Relaxed structures from a DFT study of an adlayer of Cp on Si-terminated C54-TiSi2(111)

They can include metastable forms and reference structures, such as a clean host or a free molecule. Learned potentials proposed many of the starting structures, and made any amorphous part.

A slab (C5H5Si64Ti32), relaxed in rev-vdW-DF2 with the first 40 atoms held:
106
Lattice="13.9682 0 0 -5.9337 13.0041 0 0 0 25" pbc="T T F"
Si 10.981 0.555 6
Si 1.509 2.181 6
Si 6.006 3.806 6
Si 10.502 5.432 6
Si 1.03 7.057 6
Si 5.526 8.683 6
Si -3.946 10.308 6
Si 0.551 11.934 6
Si 8.08 1.548 6.934
Si -1.392 3.174 6.934
Si 3.104 4.799 6.934
Si 7.601 6.425 6.934
Si -1.871 8.05 6.934
Si 2.625 9.676 6.934
Si 7.122 11.301 6.934
Si -2.35 12.927 6.934
Ti 13.449 0.798 7.256
Ti 3.977 2.423 7.256
Ti 8.473 4.049 7.256
Ti -0.999 5.674 7.256
Ti 3.498 7.3 7.256
Ti 7.994 8.925 7.256
Ti -1.478 10.551 7.256
Ti 3.019 12.176 7.256
Ti 6.051 0.165 8.19
Ti 10.548 1.791 8.19
Ti 1.076 3.416 8.19
Ti 5.572 5.042 8.19
Ti 10.068 6.667 8.19
Ti 0.597 8.293 8.19
Ti 5.093 9.918 8.19
Ti -4.379 11.544 8.19
Si 1.948 1.04 8.512
Si 6.445 2.666 8.512
Si 10.941 4.291 8.512
Si 1.469 5.917 8.512
Si 5.965 7.542 8.512
Si -3.506 9.168 8.512
Si 0.99 10.793 8.512
Si 5.486 12.419 8.512
Si 8.495 0.451 9.444
Si 12.987 2.089 9.45
Si 3.536 3.698 9.46
Si 8.028 5.326 9.458
Si -1.443 6.959 9.453
Si 3.054 8.573 9.458
Si 7.549 10.213 9.462
Si -1.926 11.831 9.452
Si 4.338 1.287 9.734
Si 8.837 2.918 9.721
Si -0.638 4.552 9.731
Si 3.857 6.168 9.737
Si 8.354 7.79 9.736
Si -1.113 9.422 9.736
Si 3.37 11.042 9.72
Si 7.862 12.692 9.746
Si 1.422 2.281 10.535
Si 5.946 3.913 10.542
Si 10.44 5.542 10.548
Si 0.964 7.164 10.547
Si 5.461 8.792 10.548
Si -3.992 10.414 10.544
Si 10.912 0.684 10.575
Si 0.467 12.041 10.552
Ti 6.83 1.528 11.13
Ti 11.315 3.157 11.113
Ti 1.844 4.772 11.135
Ti 6.342 6.401 11.137
Ti -3.131 8.023 11.134
Ti 1.362 9.652 11.131
Ti -3.611 12.907 11.128
Ti 5.856 11.296 11.156
Ti 3.921 2.554 11.894
Ti 8.415 4.141 11.902
Ti -1.084 5.818 11.898
Ti 3.415 7.425 11.904
Ti 7.923 9.036 11.902
Ti -1.565 10.686 11.897
Ti 2.898 12.286 11.874
Ti 13.325 0.905 11.997
Si 9.321 1.77 12.246
Si -0.278 3.474 12.243
Si 3.74 9.959 12.246
Si 8.26 11.563 12.195
Si 4.704 0.214 12.264
Si 4.231 5.091 12.269
Si 8.72 6.687 12.259
Si -0.756 8.346 12.268
Si 1.631 2.146 12.88
Si 6.112 3.698 12.902
Si 10.604 5.304 12.911
Si 1.121 6.948 12.907
Si 5.622 8.586 12.91
Si -3.85 10.161 12.906
Si 0.637 11.816 12.921
Si 11.012 0.158 13.021
H 12.854 1.939 14.685
H 0.818 0.073 14.836
C 12.716 0.862 14.758
C 7.781 12.896 14.897
C 11.417 0.204 15.001
C 7.166 11.656 15.276
H 10.577 0.746 15.446
H 7.695 10.718 15.434
C 5.803 11.84 15.366
H 5.063 11.078 15.604

A slab (C5H5Si64Ti32), relaxed in rev-vdW-DF2 with the first 40 atoms held:
106
Lattice="13.9682 0 0 -5.9337 13.0041 0 0 0 25" pbc="T T F"
Si 10.981 0.555 6
Si 1.509 2.181 6
Si 6.006 3.806 6
Si 10.502 5.432 6
Si 1.03 7.057 6
Si 5.526 8.683 6
Si -3.946 10.308 6
Si 0.551 11.934 6
Si 8.08 1.548 6.934
Si -1.392 3.174 6.934
Si 3.104 4.799 6.934
Si 7.601 6.425 6.934
Si -1.871 8.05 6.934
Si 2.625 9.676 6.934
Si 7.122 11.301 6.934
Si -2.35 12.927 6.934
Ti 13.449 0.798 7.256
Ti 3.977 2.423 7.256
Ti 8.473 4.049 7.256
Ti -0.999 5.674 7.256
Ti 3.498 7.3 7.256
Ti 7.994 8.925 7.256
Ti -1.478 10.551 7.256
Ti 3.019 12.176 7.256
Ti 6.051 0.165 8.19
Ti 10.548 1.791 8.19
Ti 1.076 3.416 8.19
Ti 5.572 5.042 8.19
Ti 10.068 6.667 8.19
Ti 0.597 8.293 8.19
Ti 5.093 9.918 8.19
Ti -4.379 11.544 8.19
Si 1.948 1.04 8.512
Si 6.445 2.666 8.512
Si 10.941 4.291 8.512
Si 1.469 5.917 8.512
Si 5.965 7.542 8.512
Si -3.506 9.168 8.512
Si 0.99 10.793 8.512
Si 5.486 12.419 8.512
Si 8.505 0.453 9.458
Si 13.005 2.077 9.458
Si 3.531 3.715 9.451
Si 8.018 5.329 9.453
Si -1.444 6.955 9.458
Si 3.054 8.58 9.455
Si 7.55 10.204 9.457
Si -1.925 11.836 9.458
Si 4.335 1.307 9.739
Si 8.83 2.917 9.733
Si -0.636 4.545 9.739
Si 3.863 6.171 9.729
Si 8.354 7.795 9.735
Si -1.118 9.422 9.736
Si 3.378 11.041 9.737
Si 7.874 12.669 9.734
Si 10.91 0.66 10.544
Si 1.454 2.298 10.519
Si 10.433 5.542 10.541
Si 0.965 7.161 10.545
Si 5.463 8.787 10.549
Si -4.011 10.417 10.545
Si 5.918 3.928 10.566
Si 0.503 12.047 10.554
Ti 11.311 3.15 11.13
Ti 1.858 4.778 11.141
Ti 6.34 6.401 11.122
Ti -3.131 8.029 11.138
Ti 1.369 9.646 11.133
Ti 5.857 11.278 11.133
Ti -3.614 12.904 11.146
Ti 6.823 1.544 11.15
Ti 13.356 0.927 11.897
Ti 8.367 4.176 11.89
Ti -1.085 5.805 11.901
Ti 3.423 7.409 11.899
Ti 7.912 9.057 11.902
Ti -1.557 10.669 11.906
Ti 2.934 12.304 11.903
Ti 3.919 2.546 11.953
Si 4.725 0.187 12.202
Si 9.19 1.842 12.269
Si -0.286 3.473 12.269
Si 4.314 5.047 12.286
Si 8.71 6.713 12.266
Si -0.748 8.333 12.269
Si 3.74 9.955 12.265
Si 8.233 11.59 12.258
Si 11.065 0.448 12.905
Si 1.574 2.068 12.855
Si 10.579 5.311 12.899
Si 1.128 6.936 12.905
Si 5.62 8.566 12.909
Si -3.855 10.2 12.905
Si 0.647 11.789 12.92
Si 6.132 3.64 13.064
H 5.156 1.34 14.987
C 4.966 2.406 15.088
C 6.001 3.444 15.092
C 3.741 3.019 15.324
H 2.784 2.509 15.41
H 7.021 3.235 15.428
C 5.309 4.683 15.434
C 3.957 4.421 15.526
H 5.791 5.654 15.529
H 3.175 5.157 15.707

A slab (C5H5Si64Ti32), relaxed in rev-vdW-DF2 with the first 40 atoms held:
106
Lattice="13.9682 0 0 -5.9337 13.0041 0 0 0 25" pbc="T T F"
Si 10.981 0.555 6
Si 1.509 2.181 6
Si 6.006 3.806 6
Si 10.502 5.432 6
Si 1.03 7.057 6
Si 5.526 8.683 6
Si -3.946 10.308 6
Si 0.551 11.934 6
Si 8.08 1.548 6.934
Si -1.392 3.174 6.934
Si 3.104 4.799 6.934
Si 7.601 6.425 6.934
Si -1.871 8.05 6.934
Si 2.625 9.676 6.934
Si 7.122 11.301 6.934
Si -2.35 12.927 6.934
Ti 13.449 0.798 7.256
Ti 3.977 2.423 7.256
Ti 8.473 4.049 7.256
Ti -0.999 5.674 7.256
Ti 3.498 7.3 7.256
Ti 7.994 8.925 7.256
Ti -1.478 10.551 7.256
Ti 3.019 12.176 7.256
Ti 6.051 0.165 8.19
Ti 10.548 1.791 8.19
Ti 1.076 3.416 8.19
Ti 5.572 5.042 8.19
Ti 10.068 6.667 8.19
Ti 0.597 8.293 8.19
Ti 5.093 9.918 8.19
Ti -4.379 11.544 8.19
Si 1.948 1.04 8.512
Si 6.445 2.666 8.512
Si 10.941 4.291 8.512
Si 1.469 5.917 8.512
Si 5.965 7.542 8.512
Si -3.506 9.168 8.512
Si 0.99 10.793 8.512
Si 5.486 12.419 8.512
Si 8.505 0.458 9.458
Si 13.002 2.079 9.458
Si 3.533 3.703 9.458
Si 8.027 5.34 9.451
Si -1.454 6.955 9.453
Si 3.053 8.58 9.457
Si 7.55 10.206 9.455
Si -1.922 11.829 9.457
Si 4.336 1.291 9.734
Si 8.831 2.933 9.739
Si -0.641 4.543 9.733
Si 3.861 6.17 9.739
Si 8.36 7.796 9.729
Si -1.118 9.42 9.735
Si 3.379 11.048 9.736
Si 7.874 12.667 9.737
Si 1.438 2.285 10.544
Si 5.95 3.923 10.519
Si 0.962 7.168 10.541
Si 5.461 8.786 10.545
Si -4.008 10.413 10.549
Si 0.486 12.043 10.545
Si 10.933 0.668 10.554
Si 10.414 5.553 10.566
Ti 6.816 1.526 11.146
Ti 1.839 4.775 11.13
Ti 6.354 6.403 11.141
Ti -3.132 8.026 11.123
Ti 1.365 9.654 11.138
Ti 5.865 11.272 11.132
Ti -3.614 12.903 11.133
Ti 11.32 3.17 11.15
Ti 13.365 0.925 11.903
Ti 3.885 2.553 11.897
Ti -1.105 5.802 11.889
Ti 3.412 7.431 11.901
Ti 7.92 9.035 11.899
Ti -1.56 10.682 11.902
Ti 2.939 12.295 11.906
Ti 8.416 4.171 11.952
Si 9.222 1.812 12.202
Si 4.695 0.212 12.258
Si -0.281 3.468 12.27
Si 4.21 5.099 12.27
Si 8.807 6.673 12.287
Si -0.762 8.339 12.267
Si 3.748 9.958 12.269
Si 8.236 11.581 12.266
Si 11.078 0.409 12.919
Si 1.594 2.074 12.904
Si 6.071 3.697 12.855
Si 1.108 6.937 12.899
Si 5.625 8.562 12.905
Si -3.851 10.192 12.909
Si 0.641 11.826 12.905
Si 10.628 5.272 13.065
H 9.754 2.955 14.984
C 9.518 4.013 15.086
C 10.508 5.093 15.096
C 8.267 4.573 15.317
H 7.333 4.021 15.402
H 11.535 4.926 15.434
C 9.763 6.301 15.435
C 8.423 5.983 15.523
H 10.204 7.292 15.533
H 7.61 6.685 15.701

A slab (C5H5Si64Ti32), relaxed in rev-vdW-DF2 with the first 40 atoms held:
106
Lattice="13.9682 0 0 -5.9337 13.0041 0 0 0 25" pbc="T T F"
Si 10.981 0.555 6
Si 1.509 2.181 6
Si 6.006 3.806 6
Si 10.502 5.432 6
Si 1.03 7.057 6
Si 5.526 8.683 6
Si -3.946 10.308 6
Si 0.551 11.934 6
Si 8.08 1.548 6.934
Si -1.392 3.174 6.934
Si 3.104 4.799 6.934
Si 7.601 6.425 6.934
Si -1.871 8.05 6.934
Si 2.625 9.676 6.934
Si 7.122 11.301 6.934
Si -2.35 12.927 6.934
Ti 13.449 0.798 7.256
Ti 3.977 2.423 7.256
Ti 8.473 4.049 7.256
Ti -0.999 5.674 7.256
Ti 3.498 7.3 7.256
Ti 7.994 8.925 7.256
Ti -1.478 10.551 7.256
Ti 3.019 12.176 7.256
Ti 6.051 0.165 8.19
Ti 10.548 1.791 8.19
Ti 1.076 3.416 8.19
Ti 5.572 5.042 8.19
Ti 10.068 6.667 8.19
Ti 0.597 8.293 8.19
Ti 5.093 9.918 8.19
Ti -4.379 11.544 8.19
Si 1.948 1.04 8.512
Si 6.445 2.666 8.512
Si 10.941 4.291 8.512
Si 1.469 5.917 8.512
Si 5.965 7.542 8.512
Si -3.506 9.168 8.512
Si 0.99 10.793 8.512
Si 5.486 12.419 8.512
Si 8.505 0.458 9.458
Si 13.002 2.079 9.458
Si 3.534 3.703 9.458
Si 8.027 5.34 9.451
Si -1.453 6.955 9.452
Si 3.053 8.58 9.458
Si 7.55 10.206 9.455
Si -1.922 11.829 9.457
Si 4.336 1.291 9.733
Si 8.832 2.933 9.741
Si -0.641 4.543 9.733
Si 3.861 6.17 9.739
Si 8.359 7.797 9.727
Si -1.118 9.421 9.734
Si 3.378 11.048 9.736
Si 7.874 12.667 9.737
Si 1.439 2.286 10.544
Si 5.952 3.924 10.52
Si 0.961 7.168 10.542
Si 5.461 8.787 10.545
Si -4.009 10.413 10.548
Si 0.486 12.042 10.545
Si 10.931 0.668 10.554
Si 10.416 5.556 10.567
Ti 6.816 1.525 11.146
Ti 11.318 3.169 11.15
Ti 1.839 4.775 11.13
Ti 6.355 6.405 11.142
Ti -3.13 8.029 11.119
Ti 1.365 9.655 11.138
Ti 5.865 11.272 11.133
Ti -3.615 12.903 11.133
Ti 13.364 0.925 11.903
Ti 3.883 2.551 11.897
Ti -1.108 5.802 11.891
Ti 3.411 7.43 11.902
Ti 7.92 9.034 11.899
Ti -1.56 10.682 11.902
Ti 2.939 12.296 11.906
Ti 8.411 4.175 11.956
Si 9.221 1.815 12.206
Si 4.695 0.211 12.258
Si -0.282 3.467 12.268
Si 4.211 5.098 12.268
Si 8.818 6.673 12.283
Si -0.761 8.339 12.266
Si 3.748 9.959 12.27
Si 8.236 11.58 12.265
Si 11.077 0.414 12.92
Si 1.592 2.073 12.904
Si 6.066 3.686 12.856
Si 1.107 6.934 12.9
Si 5.624 8.562 12.905
Si -3.851 10.192 12.909
Si 0.641 11.827 12.905
Si 10.628 5.247 13.064
H 9.393 3.014 14.995
C 9.32 4.096 15.093
C 10.462 5.015 15.087
C 8.172 4.838 15.331
H 7.162 4.441 15.41
H 11.457 4.698 15.416
C 9.911 6.323 15.429
C 8.537 6.21 15.525
H 10.496 7.236 15.519
H 7.841 7.027 15.706

A slab (C5H5Si64Ti32), relaxed in rev-vdW-DF2 with the first 40 atoms held:
106
Lattice="13.9682 0 0 -5.9337 13.0041 0 0 0 25" pbc="T T F"
Si 10.981 0.555 6
Si 1.509 2.181 6
Si 6.006 3.806 6
Si 10.502 5.432 6
Si 1.03 7.057 6
Si 5.526 8.683 6
Si -3.946 10.308 6
Si 0.551 11.934 6
Si 8.08 1.548 6.934
Si -1.392 3.174 6.934
Si 3.104 4.799 6.934
Si 7.601 6.425 6.934
Si -1.871 8.05 6.934
Si 2.625 9.676 6.934
Si 7.122 11.301 6.934
Si -2.35 12.927 6.934
Ti 13.449 0.798 7.256
Ti 3.977 2.423 7.256
Ti 8.473 4.049 7.256
Ti -0.999 5.674 7.256
Ti 3.498 7.3 7.256
Ti 7.994 8.925 7.256
Ti -1.478 10.551 7.256
Ti 3.019 12.176 7.256
Ti 6.051 0.165 8.19
Ti 10.548 1.791 8.19
Ti 1.076 3.416 8.19
Ti 5.572 5.042 8.19
Ti 10.068 6.667 8.19
Ti 0.597 8.293 8.19
Ti 5.093 9.918 8.19
Ti -4.379 11.544 8.19
Si 1.948 1.04 8.512
Si 6.445 2.666 8.512
Si 10.941 4.291 8.512
Si 1.469 5.917 8.512
Si 5.965 7.542 8.512
Si -3.506 9.168 8.512
Si 0.99 10.793 8.512
Si 5.486 12.419 8.512
Si 3.536 3.721 9.45
Si 8.504 0.455 9.457
Si 13.007 2.078 9.459
Si 8.024 5.333 9.453
Si -1.445 6.955 9.458
Si 3.054 8.581 9.454
Si 7.549 10.203 9.456
Si -1.926 11.839 9.457
Si 4.334 1.315 9.747
Si 8.832 2.918 9.739
Si -0.635 4.545 9.738
Si 3.862 6.177 9.721
Si 8.357 7.798 9.733
Si -1.118 9.422 9.735
Si 3.379 11.042 9.734
Si 7.872 12.668 9.731
Si 10.906 0.659 10.545
Si 1.461 2.3 10.523
Si 10.433 5.542 10.544
Si 0.962 7.16 10.543
Si 5.461 8.79 10.547
Si -4.012 10.412 10.546
Si 0.506 12.044 10.544
Si 5.944 3.938 10.568
Ti 11.307 3.148 11.132
Ti 1.855 4.78 11.14
Ti 6.346 6.411 11.11
Ti -3.13 8.028 11.139
Ti 1.37 9.643 11.133
Ti 5.857 11.277 11.133
Ti -3.618 12.9 11.132
Ti 6.814 1.538 11.164
Ti 13.346 0.921 11.894
Ti 8.362 4.184 11.902
Ti -1.082 5.804 11.9
Ti 3.428 7.402 11.901
Ti 7.914 9.06 11.9
Ti -1.554 10.663 11.902
Ti 2.935 12.304 11.897
Ti 3.909 2.534 12.013
Si 4.721 0.171 12.194
Si 4.356 5.043 12.22
Si 9.182 1.843 12.272
Si -0.294 3.47 12.259
Si 8.717 6.721 12.264
Si -0.75 8.329 12.275
Si 3.741 9.953 12.262
Si 8.235 11.591 12.258
Si 11.058 0.446 12.905
Si 1.54 2.038 12.861
Si 10.581 5.313 12.902
Si 1.13 6.939 12.903
Si 5.626 8.574 12.909
Si -3.851 10.205 12.907
Si 0.648 11.781 12.904
Si 6.15 3.535 13.065
H 3.498 3.362 14.752
C 4.358 2.703 14.862
H 3.446 0.696 15.024
C 5.749 3.163 15.028
C 4.333 1.328 15.068
C 5.652 0.892 15.431
C 6.497 1.98 15.434
H 5.957 4.136 15.489
H 7.564 1.969 15.65
H -0.002 12.869 15.657

A slab (C10H10Si64Ti32), relaxed in rev-vdW-DF2 with the first 40 atoms held:
116
Lattice="13.9682 0 0 -5.9337 13.0041 0 0 0 25" pbc="T T F"
Si 10.981 0.555 6
Si 1.509 2.181 6
Si 6.006 3.806 6
Si 10.502 5.432 6
Si 1.03 7.057 6
Si 5.526 8.683 6
Si -3.946 10.308 6
Si 0.551 11.934 6
Si 8.08 1.548 6.934
Si -1.392 3.174 6.934
Si 3.104 4.799 6.934
Si 7.601 6.425 6.934
Si -1.871 8.05 6.934
Si 2.625 9.676 6.934
Si 7.122 11.301 6.934
Si -2.35 12.927 6.934
Ti 13.449 0.798 7.256
Ti 3.977 2.423 7.256
Ti 8.473 4.049 7.256
Ti -0.999 5.674 7.256
Ti 3.498 7.3 7.256
Ti 7.994 8.925 7.256
Ti -1.478 10.551 7.256
Ti 3.019 12.176 7.256
Ti 6.051 0.165 8.19
Ti 10.548 1.791 8.19
Ti 1.076 3.416 8.19
Ti 5.572 5.042 8.19
Ti 10.068 6.667 8.19
Ti 0.597 8.293 8.19
Ti 5.093 9.918 8.19
Ti -4.379 11.544 8.19
Si 1.948 1.04 8.512
Si 6.445 2.666 8.512
Si 10.941 4.291 8.512
Si 1.469 5.917 8.512
Si 5.965 7.542 8.512
Si -3.506 9.168 8.512
Si 0.99 10.793 8.512
Si 5.486 12.419 8.512
Si 8.495 0.455 9.441
Si -1.455 6.957 9.44
Si 12.989 2.083 9.452
Si 3.536 3.704 9.466
Si 8.024 5.324 9.454
Si 3.037 8.585 9.452
Si 7.553 10.206 9.466
Si -1.927 11.826 9.454
Si 4.34 1.281 9.736
Si 8.843 2.917 9.723
Si -0.645 4.546 9.716
Si 3.846 6.187 9.747
Si 8.357 7.783 9.736
Si -1.108 9.42 9.723
Si 3.373 11.049 9.716
Si 7.863 12.689 9.747
Si 1.425 2.278 10.54
Si 5.966 3.908 10.546
Si 5.442 8.78 10.54
Si -3.985 10.409 10.546
Si 10.915 0.683 10.58
Si 10.421 5.539 10.557
Si 0.964 7.185 10.58
Si 0.47 12.041 10.557
Ti 6.833 1.521 11.134
Ti 11.314 3.157 11.109
Ti 6.344 6.402 11.133
Ti -3.118 8.023 11.134
Ti 1.363 9.659 11.109
Ti -3.607 12.904 11.133
Ti 1.841 4.787 11.156
Ti 5.859 11.289 11.156
Ti 3.934 2.528 11.896
Ti 8.412 4.138 11.899
Ti -1.12 5.789 11.87
Ti 7.951 9.03 11.896
Ti -1.539 10.64 11.899
Ti 2.897 12.291 11.87
Ti 13.327 0.892 12.004
Ti 3.376 7.394 12.004
Si -0.278 3.459 12.227
Si 4.258 5.052 12.195
Si 3.739 9.961 12.227
Si 8.276 11.554 12.195
Si 4.709 0.179 12.263
Si 9.329 1.767 12.251
Si 8.726 6.681 12.263
Si -0.622 8.269 12.251
Si 1.638 2.155 12.887
Si 6.12 3.651 12.91
Si 10.601 5.291 12.929
Si 5.655 8.657 12.887
Si -3.83 10.153 12.91
Si 0.65 11.793 12.929
Si 11.011 0.134 13.022
Si 1.06 6.636 13.022
H 12.815 1.942 14.67
H 2.861 8.445 14.671
H 0.817 0.113 14.824
C 12.699 0.863 14.753
H 4.832 6.618 14.827
C 2.746 7.366 14.755
C 3.765 6.417 14.894
C 7.784 12.917 14.891
C 11.414 0.181 15.005
C 1.461 6.683 15.005
C 3.175 5.166 15.278
C 7.194 11.667 15.276
H 3.724 4.238 15.433
C 1.81 5.323 15.373
H 7.742 10.739 15.431
C 5.828 11.825 15.373
H 10.565 0.707 15.451
H 0.611 7.209 15.45
H 1.086 4.546 15.615
H 5.105 11.048 15.616

A slab (C10H10Si64Ti32), relaxed in rev-vdW-DF2 with the first 40 atoms held:
116
Lattice="13.9682 0 0 -5.9337 13.0041 0 0 0 25" pbc="T T F"
Si 10.981 0.555 6
Si 1.509 2.181 6
Si 6.006 3.806 6
Si 10.502 5.432 6
Si 1.03 7.057 6
Si 5.526 8.683 6
Si -3.946 10.308 6
Si 0.551 11.934 6
Si 8.08 1.548 6.934
Si -1.392 3.174 6.934
Si 3.104 4.799 6.934
Si 7.601 6.425 6.934
Si -1.871 8.05 6.934
Si 2.625 9.676 6.934
Si 7.122 11.301 6.934
Si -2.35 12.927 6.934
Ti 13.449 0.798 7.256
Ti 3.977 2.423 7.256
Ti 8.473 4.049 7.256
Ti -0.999 5.674 7.256
Ti 3.498 7.3 7.256
Ti 7.994 8.925 7.256
Ti -1.478 10.551 7.256
Ti 3.019 12.176 7.256
Ti 6.051 0.165 8.19
Ti 10.548 1.791 8.19
Ti 1.076 3.416 8.19
Ti 5.572 5.042 8.19
Ti 10.068 6.667 8.19
Ti 0.597 8.293 8.19
Ti 5.093 9.918 8.19
Ti -4.379 11.544 8.19
Si 1.948 1.04 8.512
Si 6.445 2.666 8.512
Si 10.941 4.291 8.512
Si 1.469 5.917 8.512
Si 5.965 7.542 8.512
Si -3.506 9.168 8.512
Si 0.99 10.793 8.512
Si 5.486 12.419 8.512
Si 8.008 5.339 9.447
Si -1.451 6.949 9.448
Si 8.508 0.463 9.459
Si 13.002 2.07 9.454
Si 3.518 3.709 9.45
Si 3.038 8.584 9.455
Si 7.553 10.204 9.456
Si -1.921 11.822 9.46
Si 4.33 1.283 9.722
Si 8.825 2.939 9.745
Si -0.643 4.532 9.72
Si 3.855 6.181 9.74
Si 8.356 7.795 9.73
Si -1.114 9.418 9.723
Si 3.38 11.046 9.732
Si 7.879 12.671 9.737
Si 10.934 0.658 10.55
Si 10.406 5.531 10.543
Si 5.449 8.784 10.54
Si -4.007 10.414 10.548
Si 1.428 2.288 10.557
Si 5.95 3.928 10.573
Si 0.966 7.181 10.568
Si 0.49 12.042 10.554
Ti 11.317 3.151 11.128
Ti 6.339 6.406 11.115
Ti -3.123 8.026 11.128
Ti 1.367 9.654 11.124
Ti 5.865 11.269 11.135
Ti -3.609 12.902 11.135
Ti 6.818 1.537 11.158
Ti 1.854 4.794 11.163
Ti 13.363 0.923 11.9
Ti 3.873 2.514 11.874
Ti -1.084 5.784 11.867
Ti 7.936 9.063 11.893
Ti -1.539 10.638 11.905
Ti 2.947 12.291 11.899
Ti 8.357 4.154 11.995
Ti 3.407 7.364 11.991
Si 4.705 0.178 12.246
Si 9.225 1.803 12.196
Si 4.361 4.992 12.213
Si 8.722 6.718 12.241
Si -0.637 8.276 12.243
Si 3.748 9.939 12.242
Si -0.271 3.454 12.252
Si 8.251 11.591 12.271
Si 11.083 0.396 12.912
Si 1.604 2.076 12.925
Si 10.626 5.383 12.893
Si 5.66 8.606 12.888
Si -3.835 10.195 12.908
Si 0.658 11.815 12.918
Si 6.051 3.396 13.026
Si 1.079 6.704 13.018
H 7.934 5.17 14.691
H 3.015 8.412 14.733
H 9.861 3.301 14.84
C 7.794 4.093 14.768
C 2.799 7.348 14.816
C 8.79 3.123 14.907
H 4.803 6.419 14.908
C 6.493 3.437 15.004
C 3.721 6.31 14.964
C 1.453 6.784 15.014
C 8.172 1.882 15.279
C 3.009 5.112 15.3
H 8.701 0.943 15.432
C 6.81 2.066 15.367
H 3.45 4.126 15.438
C 1.66 5.393 15.366
H 0.634 7.381 15.425
H 5.668 3.979 15.476
H 6.069 1.303 15.598
H 0.862 4.681 15.567

A slab (C10H10Si64Ti32), relaxed in rev-vdW-DF2 with the first 40 atoms held:
116
Lattice="13.9682 0 0 -5.9337 13.0041 0 0 0 25" pbc="T T F"
Si 10.981 0.555 6
Si 1.509 2.181 6
Si 6.006 3.806 6
Si 10.502 5.432 6
Si 1.03 7.057 6
Si 5.526 8.683 6
Si -3.946 10.308 6
Si 0.551 11.934 6
Si 8.08 1.548 6.934
Si -1.392 3.174 6.934
Si 3.104 4.799 6.934
Si 7.601 6.425 6.934
Si -1.871 8.05 6.934
Si 2.625 9.676 6.934
Si 7.122 11.301 6.934
Si -2.35 12.927 6.934
Ti 13.449 0.798 7.256
Ti 3.977 2.423 7.256
Ti 8.473 4.049 7.256
Ti -0.999 5.674 7.256
Ti 3.498 7.3 7.256
Ti 7.994 8.925 7.256
Ti -1.478 10.551 7.256
Ti 3.019 12.176 7.256
Ti 6.051 0.165 8.19
Ti 10.548 1.791 8.19
Ti 1.076 3.416 8.19
Ti 5.572 5.042 8.19
Ti 10.068 6.667 8.19
Ti 0.597 8.293 8.19
Ti 5.093 9.918 8.19
Ti -4.379 11.544 8.19
Si 1.948 1.04 8.512
Si 6.445 2.666 8.512
Si 10.941 4.291 8.512
Si 1.469 5.917 8.512
Si 5.965 7.542 8.512
Si -3.506 9.168 8.512
Si 0.99 10.793 8.512
Si 5.486 12.419 8.512
Si 7.548 10.219 9.446
Si -1.94 11.829 9.439
Si 8.49 0.463 9.452
Si 13.008 2.072 9.459
Si 3.532 3.697 9.458
Si 8.027 5.34 9.453
Si -1.444 6.947 9.457
Si 3.056 8.585 9.463
Si 4.342 1.292 9.718
Si 8.836 2.926 9.732
Si -0.639 4.537 9.737
Si 3.857 6.161 9.731
Si 8.358 7.815 9.745
Si -1.127 9.415 9.719
Si 3.369 11.068 9.747
Si 7.884 12.669 9.727
Si 10.895 0.649 10.537
Si 1.451 2.286 10.549
Si 0.955 7.161 10.55
Si 5.506 8.802 10.523
Si 5.944 3.912 10.55
Si 10.454 5.54 10.56
Si -4.043 10.435 10.574
Si 0.48 12.062 10.576
Ti 6.819 1.532 11.116
Ti 11.323 3.138 11.136
Ti 1.844 4.775 11.135
Ti 6.338 6.392 11.143
Ti -3.131 8.039 11.139
Ti 5.879 11.285 11.141
Ti -3.595 12.913 11.101
Ti 1.356 9.666 11.154
Ti 13.406 0.899 11.893
Ti 3.92 2.509 11.902
Ti 8.393 4.171 11.902
Ti -1.085 5.788 11.906
Ti 3.405 7.396 11.897
Ti -1.633 10.651 11.866
Ti 7.918 9.048 11.986
Ti 2.893 12.275 12
Si 4.828 0.133 12.249
Si 8.75 6.683 12.192
Si 3.759 9.935 12.187
Si 9.203 1.831 12.251
Si -0.26 3.445 12.268
Si 4.222 5.051 12.251
Si -0.763 8.331 12.251
Si 8.365 11.549 12.283
Si 11.114 0.501 12.881
Si 1.626 2.05 12.911
Si 6.11 3.676 12.913
Si 10.6 5.278 12.928
Si 1.113 6.954 12.913
Si 5.568 8.489 12.856
Si 0.57 11.512 13.017
Si -3.819 10.069 13.07
H 8.297 0.309 14.689
H 8.191 7.947 14.782
H 4.341 11.5 14.829
C 2.252 12.232 14.761
C 8.435 8.995 14.943
C 3.276 11.287 14.892
C -4.177 9.53 15.045
C 0.972 11.54 15.006
H 6.463 9.951 15.244
C 7.549 10.026 15.247
H -3.314 8.9 15.279
C 2.694 10.03 15.266
H 3.245 9.103 15.415
C 1.327 10.179 15.362
C -4.323 10.895 15.518
H 0.12 12.059 15.454
H 0.609 9.395 15.598
C 8.293 11.197 15.579
H -3.497 11.579 15.706
H 7.868 12.169 15.824
